Relaxed structures from a DFT study of the recoil ejection of F from the surface of α-quartz SiO2(0001) with 9.7 F per nm²

They can include metastable forms, forms that only their symmetry keeps from distorting, and reference structures, such as a clean host or a free molecule. Many lattices were held, and may come from another functional. Learned potentials proposed many of the starting structures, and made any amorphous part.

A slab (14 F, 14 H, 70 O and 35 Si atoms), relaxed in r2SCAN with the first 56 atoms held:
133
Lattice="12.8784 0 0 -6.4392 11.153 0 0 0 23.5" pbc="T T F"
O 4.898 0.035 2
H 0.004 0.703 2.009
O 0.299 1.628 2
H 8.283 2.296 2.009
O 8.578 3.221 2
H 3.683 3.89 2.009
O 3.978 4.815 2
H -0.916 5.483 2.009
O -0.621 6.408 2
H 7.363 7.076 2.009
O 7.658 8.001 2
H 2.764 8.669 2.009
O 3.058 9.595 2
H -1.836 10.263 2.009
H 6.634 0.006 2.192
H 2.035 1.599 2.192
H 10.314 3.192 2.192
H 5.714 4.786 2.192
H 1.115 6.379 2.192
H -3.485 7.972 2.192
H 4.794 9.565 2.192
O 7.541 0.274 2.441
O 2.942 1.867 2.441
O -1.658 3.46 2.441
O 6.621 5.053 2.441
O 2.022 6.647 2.441
O -2.578 8.24 2.441
O 5.701 9.833 2.441
Si 4.106 0.968 3.098
Si -0.493 2.562 3.098
Si 7.786 4.155 3.098
Si 3.187 5.748 3.098
Si -1.413 7.341 3.098
Si 6.866 8.935 3.098
Si 2.267 10.528 3.098
O 9.677 0.513 3.697
O 5.077 2.107 3.697
O 0.478 3.7 3.697
O 8.757 5.293 3.697
O 4.157 6.887 3.697
O -0.442 8.48 3.697
O -5.042 10.073 3.697
O -0.869 1.538 4.291
O 7.41 3.131 4.291
O 2.81 4.724 4.291
O -1.789 6.317 4.291
O 6.49 7.911 4.291
O 1.891 9.504 4.291
O -2.709 11.097 4.291
Si 10.744 0.739 4.89
Si 6.144 2.333 4.89
Si 1.545 3.926 4.89
Si -3.054 5.519 4.89
Si 5.224 7.113 4.89
Si 0.625 8.706 4.89
Si -3.974 10.299 4.89
O 6.633 0.928 5.51
O 2.036 2.522 5.51
O 10.312 4.114 5.509
O 5.71 5.707 5.51
O 1.113 7.302 5.511
O -3.488 8.894 5.51
O 4.793 10.488 5.51
O 10.05 1.582 6.086
O 5.45 3.176 6.086
O 0.852 4.77 6.086
O 9.128 6.362 6.085
O 4.531 7.957 6.086
O -0.069 9.55 6.085
O -4.667 11.143 6.086
Si 1.723 1.478 6.703
Si 10 3.07 6.703
Si 5.4 4.664 6.704
Si 0.801 6.257 6.705
Si -3.799 7.85 6.704
Si 4.481 9.444 6.704
Si -0.118 11.037 6.704
O 4.866 0.145 7.345
O 0.267 1.738 7.341
O 8.545 3.33 7.345
O 3.945 4.922 7.348
O -0.653 6.517 7.346
O 7.624 8.11 7.346
O 3.027 9.705 7.347
O 7.417 0.07 7.879
O 2.818 1.662 7.879
O -1.781 3.255 7.877
O 6.498 4.849 7.878
O 1.898 6.442 7.879
O -2.703 8.033 7.878
O 5.578 9.631 7.878
Si 4.115 0.959 8.523
Si -0.484 2.552 8.519
Si 7.795 4.146 8.521
Si 3.195 5.739 8.524
Si -1.406 7.331 8.523
Si 6.875 8.926 8.522
Si 2.274 10.519 8.524
O 0.485 3.678 9.15
O 9.678 0.493 9.158
O 5.081 2.086 9.155
O 8.762 5.273 9.151
O 4.162 6.867 9.151
O -0.44 8.46 9.152
O -5.036 10.053 9.152
O -0.878 1.544 9.714
O 7.398 3.14 9.719
O 2.798 4.736 9.723
O -1.8 6.325 9.72
O 6.478 7.922 9.72
O 1.877 9.511 9.719
O -2.718 11.103 9.719
Si 10.807 0.653 10.293
Si 6.205 2.248 10.295
Si 1.605 3.838 10.293
Si -2.995 5.434 10.294
Si 5.282 7.032 10.295
Si 0.681 8.621 10.294
Si -3.912 10.212 10.293
F 6.785 0.839 10.71
F 2.189 2.429 10.705
F 10.459 4.023 10.71
F 5.861 5.624 10.716
F 1.259 7.211 10.71
F -3.336 8.8 10.706
F 4.947 10.395 10.705
F 10.189 1.291 11.586
F 5.58 2.885 11.585
F 0.972 4.467 11.584
F 9.255 6.073 11.582
F 4.649 7.672 11.58
F 0.054 9.257 11.584
F -4.538 10.847 11.584
